Relaxed structures from a DFT study of Mn on Ta's site at the 1/2⟨111⟩ edge dislocation in Ta (Im-3m)

They can include metastable forms and reference structures, such as a clean host or a free molecule. Learned potentials proposed many of the starting structures, and made any amorphous part.

The defect in the dipole's cell (MnTa413), relaxed in PBEsol with the first 232 atoms held:
414
Lattice="32.7401 0 0 0.522 27.8847 -2.6796 0 0 8.0389" pbc="T T T"
Ta 25.494 17.116 -1.394
Ta 26.711 21.93 -1.378
Ta 26.803 26.438 -1.357
Ta 23.833 26.528 -1.364
Ta 3.021 26.77 -1.357
Ta 28.187 17.083 -1.33
Ta 30.885 17.22 -1.304
Ta 0.838 17.426 -1.303
Ta 29.965 21.97 -1.281
Ta 33.022 22.151 -1.322
Ta 29.767 26.477 -1.339
Ta 32.755 26.607 -1.344
Ta 24.707 19.549 -0.19
Ta 6.184 5.792 -0.051
Ta 9.29 5.956 -0.074
Ta 5.526 10.532 -0.064
Ta 27.271 0.84 -0.009
Ta 24.329 0.877 -0.025
Ta 30.217 0.892 0.003
Ta 0.45 1.016 0.001
Ta 21.366 0.99 -0.026
Ta 3.452 1.175 -0.011
Ta 24.4 5.441 -0.013
Ta 27.278 5.415 -0.011
Ta 30.16 5.448 -0.01
Ta 0.31 5.53 -0.017
Ta 21.514 5.519 -0.007
Ta 3.221 5.647 -0.031
Ta 18.609 5.633 0.006
Ta 15.654 5.775 0.022
Ta 24.496 10.09 -0.008
Ta 27.282 10.057 -0.012
Ta 30.071 10.093 -0.016
Ta 21.73 10.191 0.004
Ta 32.836 10.195 -0.029
Ta 2.827 10.346 -0.049
Ta 18.999 10.337 0.022
Ta 27.287 14.749 -0.013
Ta 24.538 14.805 -0.042
Ta 30.036 14.803 0.017
Ta 32.749 14.962 0.012
Ta 27.296 19.495 -0.019
Ta 25.784 24.198 -0.024
Ta 28.8 24.193 -0.001
Ta 31.823 24.31 0.005
Ta 2.1 24.481 -0.013
Ta 12.561 5.95 0.053
Ta 32.509 19.768 0.077
Ta 29.882 19.544 0.167
Ta 7.46 8.271 1.176
Ta 10.058 8.4 1.231
Ta 26.304 3.124 1.326
Ta 29.222 3.143 1.336
Ta 23.382 3.18 1.318
Ta 32.152 3.226 1.341
Ta 20.44 3.291 1.316
Ta 2.375 3.358 1.334
Ta 17.459 3.445 1.331
Ta 5.379 3.523 1.317
Ta 14.437 3.62 1.349
Ta 8.407 3.675 1.308
Ta 11.422 3.705 1.332
Ta 26.337 7.727 1.329
Ta 29.168 7.74 1.324
Ta 23.509 7.775 1.338
Ta 31.992 7.807 1.313
Ta 2.052 7.918 1.29
Ta 4.8 8.064 1.252
Ta 26.363 12.407 1.323
Ta 29.122 12.422 1.332
Ta 23.611 12.481 1.321
Ta 31.87 12.525 1.331
Ta 1.853 12.686 1.319
Ta 26.391 17.084 1.301
Ta 24.613 21.978 1.26
Ta 27.791 26.436 1.332
Ta 24.826 26.488 1.315
Ta 30.761 26.514 1.341
Ta 1.018 26.662 1.331
Ta 20.7 7.869 1.353
Ta 17.931 8 1.388
Ta 15.235 8.176 1.435
Ta 29.084 17.113 1.366
Ta 31.781 17.29 1.379
Ta 1.737 17.488 1.371
Ta 27.856 21.93 1.352
Ta 31.011 22.037 1.38
Ta 1.268 22.199 1.351
Ta 12.629 8.385 1.503
Ta 25.575 19.501 2.494
Ta 4.202 5.692 2.644
Ta 7.202 5.856 2.614
Ta 10.363 5.958 2.646
Ta 1.011 10.242 2.645
Ta 3.728 10.404 2.624
Ta 6.424 10.602 2.617
Ta 25.45 14.774 2.645
Ta 23.775 24.265 2.647
Ta 28.251 0.848 2.677
Ta 22.357 0.944 2.652
Ta 25.311 0.855 2.658
Ta 31.204 0.927 2.684
Ta 1.449 1.067 2.677
Ta 4.454 1.229 2.664
Ta 25.359 5.426 2.667
Ta 28.238 5.42 2.67
Ta 22.477 5.488 2.669
Ta 31.122 5.47 2.668
Ta 1.277 5.566 2.659
Ta 19.581 5.592 2.681
Ta 16.645 5.724 2.694
Ta 13.601 5.907 2.734
Ta 25.423 10.071 2.669
Ta 28.213 10.061 2.667
Ta 30.996 10.12 2.661
Ta 22.649 10.151 2.679
Ta 19.905 10.285 2.695
Ta 28.207 14.755 2.678
Ta 30.944 14.846 2.698
Ta 0.909 15.026 2.688
Ta 0.666 19.828 2.743
Ta 26.79 24.183 2.664
Ta 29.805 24.215 2.688
Ta 32.833 24.369 2.678
Ta 28.145 19.488 2.77
Ta 30.743 19.623 2.818
Ta 8.321 8.349 3.827
Ta 5.696 8.124 3.917
Ta 25.653 21.937 3.944
Ta 27.276 3.122 4.009
Ta 21.424 3.248 3.995
Ta 24.357 3.154 4
Ta 30.196 3.165 4.017
Ta 0.395 3.265 4.02
Ta 3.371 3.411 4.008
Ta 18.457 3.39 4.005
Ta 6.389 3.582 3.99
Ta 15.448 3.561 4.022
Ta 9.412 3.696 3.997
Ta 12.428 3.689 4.02
Ta 27.281 7.724 4.008
Ta 0.189 7.84 3.988
Ta 21.633 7.833 4.026
Ta 24.45 7.754 4.015
Ta 30.111 7.757 4.001
Ta 2.975 7.963 3.957
Ta 10.906 8.393 4.021
Ta 24.526 12.447 4
Ta 27.283 12.402 4.006
Ta 30.04 12.447 4.013
Ta 21.789 12.573 4.006
Ta 32.78 12.575 4.008
Ta 2.755 12.745 3.994
Ta 27.288 17.072 4.005
Ta 24.593 17.164 3.961
Ta 32.027 22.1 4.046
Ta 28.777 26.449 4.018
Ta 25.816 26.456 3.996
Ta 22.84 26.574 3.997
Ta 31.755 26.557 4.019
Ta 2.019 26.716 4.007
Ta 18.849 7.953 4.055
Ta 16.126 8.109 4.093
Ta 29.986 17.161 4.052
Ta 32.679 17.36 4.059
Ta 28.924 21.933 4.071
Ta 13.497 8.335 4.184
Ta 26.445 19.487 5.234
Ta 26.291 0.843 5.343
Ta 23.344 0.906 5.332
Ta 20.37 1.039 5.337
Ta 26.318 5.417 5.347
Ta 29.198 5.43 5.35
Ta 23.439 5.462 5.347
Ta 32.085 5.498 5.346
Ta 2.246 5.605 5.333
Ta 5.189 5.74 5.317
Ta 8.249 5.922 5.276
Ta 26.352 10.06 5.348
Ta 29.143 10.073 5.346
Ta 31.918 10.155 5.336
Ta 1.921 10.292 5.318
Ta 4.627 10.466 5.299
Ta 23.631 14.848 5.316
Ta 26.367 14.756 5.335
Ta 24.78 24.224 5.327
Ta 29.233 0.866 5.36
Ta 32.195 0.968 5.363
Ta 2.45 1.121 5.352
Ta 20.549 5.554 5.356
Ta 17.63 5.677 5.368
Ta 14.644 5.837 5.394
Ta 11.507 5.959 5.377
Ta 23.571 10.117 5.355
Ta 20.815 10.236 5.369
Ta 29.124 14.773 5.369
Ta 31.848 14.901 5.376
Ta 1.809 15.088 5.364
Ta 27.793 24.181 5.35
Ta 30.811 24.254 5.37
Ta 1.099 24.425 5.352
Ta 29.014 19.499 5.517
Ta 31.619 19.701 5.46
Ta 9.189 8.391 6.52
Ta 3.892 8.011 6.624
Ta 6.586 8.191 6.572
Ta 25.331 3.135 6.682
Ta 28.249 3.129 6.692
Ta 22.405 3.211 6.675
Ta 31.172 3.193 6.699
Ta 1.382 3.31 6.697
Ta 19.451 3.338 6.679
Ta 4.373 3.466 6.682
Ta 16.456 3.501 6.696
Ta 7.401 3.637 6.664
Ta 10.419 3.708 6.684
Ta 13.432 3.663 6.708
Ta 25.393 7.737 6.691
Ta 28.225 7.728 6.686
Ta 22.569 7.802 6.701
Ta 31.052 7.78 6.677
Ta 1.123 7.877 6.66
Ta 19.771 7.909 6.722
Ta 25.444 12.422 6.681
Ta 28.203 12.407 6.689
Ta 22.698 12.524 6.682
Ta 30.956 12.482 6.692
Ta 0.948 12.629 6.683
Ta 3.656 12.804 6.67
Ta 17.023 8.051 6.76
Ta 14.357 8.252 6.83
Ta 11.758 8.401 6.805
Ta 22.799 17.295 -1.403
Ta 20.102 17.493 -1.396
Ta 17.382 17.658 -1.384
Ta 14.642 17.763 -1.352
Ta 11.889 17.91 -1.391
Ta 23.566 22.046 -1.4
Ta 20.573 22.207 -1.376
Ta 17.65 22.326 -1.367
Ta 9.032 22.444 -1.354
Ta 11.925 22.381 -1.396
Ta 20.837 26.681 -1.353
Ta 6.02 26.919 -1.369
Ta 8.982 27.016 -1.367
Ta 3.55 17.6 -1.321
Ta 6.3 17.742 -1.338
Ta 9.084 17.825 -1.348
Ta 3.229 22.284 -1.336
Ta 6.136 22.386 -1.348
Ta 14.777 22.427 -1.344
Ta 17.839 26.844 -1.34
Ta 11.92 27.03 -1.347
Ta 14.864 26.968 -1.335
Ta 8.221 10.733 -0.057
Ta 22.075 19.775 -0.101
Ta 19.349 19.933 -0.068
Ta 13.725 20.134 -0.102
Ta 18.371 1.147 -0.014
Ta 6.457 1.332 -0.025
Ta 15.369 1.307 -0.001
Ta 9.436 1.435 -0.023
Ta 12.394 1.425 -0.001
Ta 16.3 10.522 0.037
Ta 13.612 10.726 0.034
Ta 10.918 10.821 -0.009
Ta 21.823 14.966 -0.039
Ta 2.713 15.147 0.001
Ta 19.123 15.147 -0.025
Ta 5.43 15.321 -0.012
Ta 16.413 15.318 -0.01
Ta 8.173 15.446 -0.018
Ta 10.931 15.514 -0.016
Ta 13.676 15.455 -0.004
Ta 2.495 19.927 0.039
Ta 5.289 20.05 0.012
Ta 8.114 20.13 -0.004
Ta 16.559 20.051 -0.047
Ta 10.929 20.164 0.024
Ta 22.761 24.322 -0.027
Ta 19.751 24.494 -0.007
Ta 5.081 24.621 -0.025
Ta 16.781 24.635 0.005
Ta 8.023 24.718 -0.026
Ta 10.947 24.736 -0.022
Ta 13.846 24.718 -0.003
Ta 20.882 12.628 1.331
Ta 18.175 12.801 1.345
Ta 4.558 12.868 1.307
Ta 7.265 13.048 1.298
Ta 10.003 13.139 1.315
Ta 23.693 17.225 1.279
Ta 20.999 17.431 1.28
Ta 18.289 17.606 1.295
Ta 15.546 17.746 1.315
Ta 7.224 17.774 1.34
Ta 10.007 17.837 1.33
Ta 12.785 17.837 1.326
Ta 21.558 22.159 1.3
Ta 4.2 22.322 1.338
Ta 18.613 22.29 1.312
Ta 7.102 22.415 1.331
Ta 12.85 22.44 1.328
Ta 15.717 22.389 1.325
Ta 9.985 22.459 1.327
Ta 21.837 26.624 1.323
Ta 4.025 26.822 1.318
Ta 18.833 26.787 1.336
Ta 15.85 26.935 1.35
Ta 7.012 26.958 1.31
Ta 9.962 27.034 1.313
Ta 12.899 27.021 1.338
Ta 15.476 12.987 1.359
Ta 12.756 13.126 1.351
Ta 4.461 17.652 1.353
Ta 9.123 10.779 2.629
Ta 22.724 14.903 2.638
Ta 20.021 15.092 2.65
Ta 22.966 19.709 2.558
Ta 20.264 19.885 2.603
Ta 17.49 20.014 2.643
Ta 14.697 20.111 2.622
Ta 19.37 1.093 2.662
Ta 16.368 1.255 2.675
Ta 7.452 1.374 2.653
Ta 10.422 1.448 2.664
Ta 13.384 1.393 2.68
Ta 17.197 10.458 2.713
Ta 14.508 10.664 2.716
Ta 11.816 10.808 2.695
Ta 3.615 15.207 2.677
Ta 17.314 15.262 2.666
Ta 6.339 15.367 2.665
Ta 14.587 15.432 2.679
Ta 9.087 15.471 2.662
Ta 11.847 15.498 2.671
Ta 3.419 19.972 2.708
Ta 6.224 20.083 2.692
Ta 9.056 20.148 2.688
Ta 11.905 20.16 2.749
Ta 20.747 24.437 2.665
Ta 3.099 24.531 2.662
Ta 17.761 24.588 2.684
Ta 6.061 24.663 2.653
Ta 8.992 24.743 2.657
Ta 11.912 24.747 2.668
Ta 14.813 24.678 2.686
Ta 19.076 12.743 4.02
Ta 5.457 12.931 3.983
Ta 16.375 12.926 4.034
Ta 8.172 13.088 3.978
Ta 13.666 13.096 4.037
Ta 10.922 13.15 4.007
Ta 21.899 17.365 3.957
Ta 2.641 17.547 4.046
Ta 19.196 17.555 3.971
Ta 5.376 17.697 4.028
Ta 16.455 17.703 3.989
Ta 8.146 17.803 4.022
Ta 10.92 17.826 4.001
Ta 13.68 17.879 4.041
Ta 22.552 22.109 3.972
Ta 2.252 22.243 4.028
Ta 19.587 22.247 3.988
Ta 5.167 22.359 4.015
Ta 8.059 22.435 4.013
Ta 16.672 22.354 4.003
Ta 10.924 22.476 3.998
Ta 19.835 26.733 4.011
Ta 5.022 26.874 3.994
Ta 16.84 26.889 4.024
Ta 7.995 26.997 3.991
Ta 10.942 27.036 4.003
Ta 13.88 26.996 4.021
Ta 13.772 22.359 4.052
Ta 23.842 19.631 5.202
Ta 17.371 1.2 5.35
Ta 5.458 1.283 5.338
Ta 8.447 1.41 5.333
Ta 7.321 10.673 5.3
Ta 10.021 10.81 5.326
Ta 20.923 15.029 5.325
Ta 18.219 15.209 5.338
Ta 7.257 15.414 5.343
Ta 10.012 15.493 5.348
Ta 21.172 19.835 5.27
Ta 18.405 19.976 5.308
Ta 15.535 20.082 5.325
Mn 12.817 20.152 5.344
Ta 21.751 24.382 5.338
Ta 4.093 24.579 5.338
Ta 7.047 24.691 5.335
Ta 9.973 24.746 5.345
Ta 11.408 1.444 5.354
Ta 14.376 1.353 5.361
Ta 18.096 10.395 5.388
Ta 15.403 10.593 5.397
Ta 12.712 10.777 5.389
Ta 4.521 15.265 5.353
Ta 15.501 15.372 5.35
Ta 12.762 15.491 5.353
Ta 1.578 19.88 5.412
Ta 4.355 20.013 5.378
Ta 7.186 20.11 5.362
Ta 10.084 20.156 5.358
Ta 18.75 24.542 5.356
Ta 12.878 24.727 5.352
Ta 15.792 24.662 5.358
Ta 19.979 12.683 6.694
Ta 17.277 12.859 6.708
Ta 6.36 12.995 6.659
Ta 14.573 13.048 6.719
Ta 9.087 13.122 6.664
Ta 11.84 13.147 6.699

The defect in the perfect supercell (MnTa215), relaxed in PBEsol with the first 40 atoms held:
216
Lattice="22.7373 0 0 11.3687 20.8855 4.0194 0 0 8.0389" pbc="T T T"
Ta 14.211 0 0
Ta 15.158 0 2.68
Ta 15.158 9.283 2.68
Ta 9.474 13.924 2.68
Ta 12.316 13.924 2.68
Ta 15.158 13.924 2.68
Ta 18 13.924 2.68
Ta 14.211 2.321 4.019
Ta 14.211 6.962 4.019
Ta 14.211 11.603 4.019
Ta 22.737 16.244 4.019
Ta 25.58 16.244 4.019
Ta 28.422 16.244 4.019
Ta 13.263 0 5.359
Ta 13.263 9.283 5.359
Ta 10.421 13.924 5.359
Ta 13.263 13.924 5.359
Ta 16.106 13.924 5.359
Ta 18.948 13.924 5.359
Ta 24.632 18.565 5.359
Ta 27.474 18.565 5.359
Ta 12.316 11.603 6.699
Ta 15.158 11.603 6.699
Ta 20.843 16.244 6.699
Ta 23.685 16.244 6.699
Ta 26.527 16.244 6.699
Ta 29.369 16.244 6.699
Ta 14.211 9.283 8.039
Ta 11.369 13.924 8.039
Ta 14.211 13.924 8.039
Ta 17.053 13.924 8.039
Ta 25.58 18.565 8.039
Ta 13.263 11.603 9.379
Ta 16.106 11.603 9.379
Ta 21.79 16.244 9.379
Ta 24.632 16.244 9.379
Ta 27.474 16.244 9.379
Ta 30.316 16.244 9.379
Ta 23.685 18.565 10.719
Ta 26.527 18.565 10.719
Ta 0.008 0.013 0.002
Ta 8.519 0.005 0.001
Ta 17.057 0.003 0.001
Ta 19.903 0.006 0.001
Ta 7.571 2.327 1.333
Ta 10.415 2.322 1.338
Ta 13.263 2.322 1.338
Ta 16.11 2.322 1.341
Ta 18.959 2.328 1.341
Ta 21.811 2.333 1.34
Ta 1.929 2.406 1.299
Ta 4.743 6.965 1.347
Ta 16.11 6.961 1.341
Ta 18.959 6.957 1.341
Ta 21.81 6.951 1.338
Ta 4.743 2.315 1.35
Ta 3.759 4.641 2.601
Ta 0.956 0.028 2.673
Ta 3.784 0.017 2.682
Ta 6.629 0.004 2.683
Ta 9.472 0.001 2.681
Ta 12.314 0.002 2.679
Ta 18.005 0.004 2.679
Ta 20.85 0.005 2.678
Ta 6.616 4.641 2.665
Ta 9.466 4.641 2.671
Ta 12.312 4.641 2.678
Ta 15.16 4.642 2.679
Ta 18.01 4.642 2.683
Ta 20.86 4.642 2.679
Ta 23.687 4.64 2.711
Ta 6.629 9.279 2.682
Ta 9.472 9.281 2.68
Ta 12.314 9.281 2.68
Ta 18.005 9.28 2.679
Ta 20.851 9.278 2.676
Ta 23.696 9.253 2.672
Ta 26.524 9.266 2.68
Ta 20.843 13.923 2.679
Ta 23.687 13.919 2.679
Ta 26.526 13.918 2.679
Ta 29.367 13.921 2.681
Ta 2.842 2.342 4.021
Ta 5.672 2.331 4.022
Ta 8.514 2.324 4.017
Ta 11.363 2.322 4.018
Ta 17.059 2.323 4.021
Ta 19.908 2.325 4.022
Ta 22.749 2.331 4.02
Ta 25.58 6.941 4.019
Ta 5.673 6.952 4.019
Ta 8.514 6.957 4.017
Ta 11.362 6.959 4.018
Ta 17.059 6.96 4.021
Ta 19.908 6.958 4.022
Ta 22.75 6.951 4.017
Ta 8.522 11.6 4.02
Ta 11.366 11.601 4.02
Ta 17.055 11.602 4.019
Ta 19.9 11.599 4.019
Ta 22.74 11.597 4.015
Ta 25.58 11.591 4.019
Ta 28.419 11.597 4.023
Ta 11.37 16.248 4.018
Ta 17.051 16.249 4.02
Ta 19.894 16.245 4.02
Ta 31.264 16.245 4.019
Ta 14.21 16.251 4.02
Ta 4.735 4.643 5.328
Ta 1.898 0.016 5.359
Ta 4.726 0.029 5.367
Ta 7.571 0.004 5.363
Ta 10.417 0.003 5.36
Ta 16.107 0.002 5.359
Ta 18.95 0.001 5.359
Ta 21.793 0.003 5.357
Ta 7.562 4.641 5.36
Ta 10.412 4.641 5.356
Ta 13.262 4.641 5.359
Ta 16.11 4.642 5.36
Ta 18.956 4.641 5.368
Ta 21.806 4.642 5.374
Ta 24.664 4.641 5.438
Ta 7.572 9.277 5.361
Ta 10.416 9.278 5.36
Ta 16.107 9.281 5.36
Ta 18.95 9.281 5.358
Ta 21.793 9.279 5.356
Ta 24.638 9.265 5.357
Ta 27.465 9.255 5.366
Ta 7.578 13.923 5.36
Ta 21.792 13.921 5.358
Ta 24.633 13.918 5.36
Ta 27.474 13.919 5.36
Ta 10.425 18.571 5.358
Ta 13.265 18.58 5.359
Ta 16.103 18.577 5.361
Ta 18.947 18.565 5.361
Ta 21.789 18.566 5.36
Ta 30.319 18.568 5.359
Ta 6.612 2.331 6.701
Ta 9.463 2.326 6.698
Ta 12.312 2.322 6.697
Ta 15.159 2.322 6.7
Ta 18.007 2.323 6.702
Ta 20.852 2.328 6.706
Ta 23.679 2.318 6.692
Ta 3.755 2.408 6.742
Ta 3.756 6.877 6.739
Ta 6.611 6.95 6.699
Ta 9.463 6.955 6.698
Ta 12.312 6.961 6.697
Ta 15.159 6.961 6.701
Ta 18.007 6.961 6.701
Ta 20.851 6.956 6.706
Ta 23.679 6.967 6.689
Ta 6.628 11.597 6.7
Ta 9.471 11.6 6.699
Ta 18.002 11.602 6.699
Ta 20.844 11.602 6.697
Ta 23.687 11.59 6.697
Ta 26.526 11.588 6.699
Ta 9.475 16.245 6.699
Ta 12.317 16.25 6.698
Ta 17.999 16.247 6.7
Ta 15.157 16.25 6.699
Ta 2.842 0.026 8.04
Ta 5.675 0.012 8.038
Ta 11.366 0.002 8.037
Mn 2.842 4.64 8.039
Ta 5.584 4.64 8.033
Ta 8.497 4.64 8.035
Ta 11.36 4.64 8.036
Ta 14.211 4.641 8.039
Ta 17.062 4.642 8.041
Ta 19.925 4.642 8.043
Ta 22.837 4.642 8.045
Ta 5.676 9.269 8.037
Ta 8.519 9.276 8.039
Ta 11.365 9.28 8.038
Ta 17.056 9.28 8.04
Ta 19.903 9.277 8.038
Ta 22.747 9.27 8.04
Ta 25.58 9.256 8.038
Ta 8.526 13.923 8.039
Ta 19.896 13.922 8.039
Ta 22.74 13.919 8.038
Ta 25.58 13.917 8.039
Ta 28.42 13.92 8.04
Ta 11.371 18.571 8.035
Ta 14.21 18.577 8.039
Ta 17.05 18.57 8.044
Ta 19.891 18.569 8.039
Ta 22.735 18.566 8.04
Ta 28.424 18.567 8.038
Ta 31.268 18.568 8.038
Ta 24.667 6.875 9.336
Ta 7.57 6.955 9.372
Ta 10.415 6.959 9.376
Ta 13.263 6.96 9.377
Ta 7.578 11.602 9.379
Ta 10.42 11.602 9.379
Ta 18.951 11.6 9.379
Ta 21.795 11.597 9.376
Ta 24.634 11.588 9.379
Ta 27.473 11.591 9.38
Ta 10.423 16.247 9.378
Ta 16.104 16.249 9.379
Ta 18.947 16.245 9.38
Ta 13.264 16.25 9.379
Ta 12.317 18.577 10.717
Ta 15.156 18.58 10.719
Ta 17.996 18.571 10.721
Ta 20.839 18.568 10.719
Ta 29.37 18.566 10.719
Ta 32.212 18.566 10.719
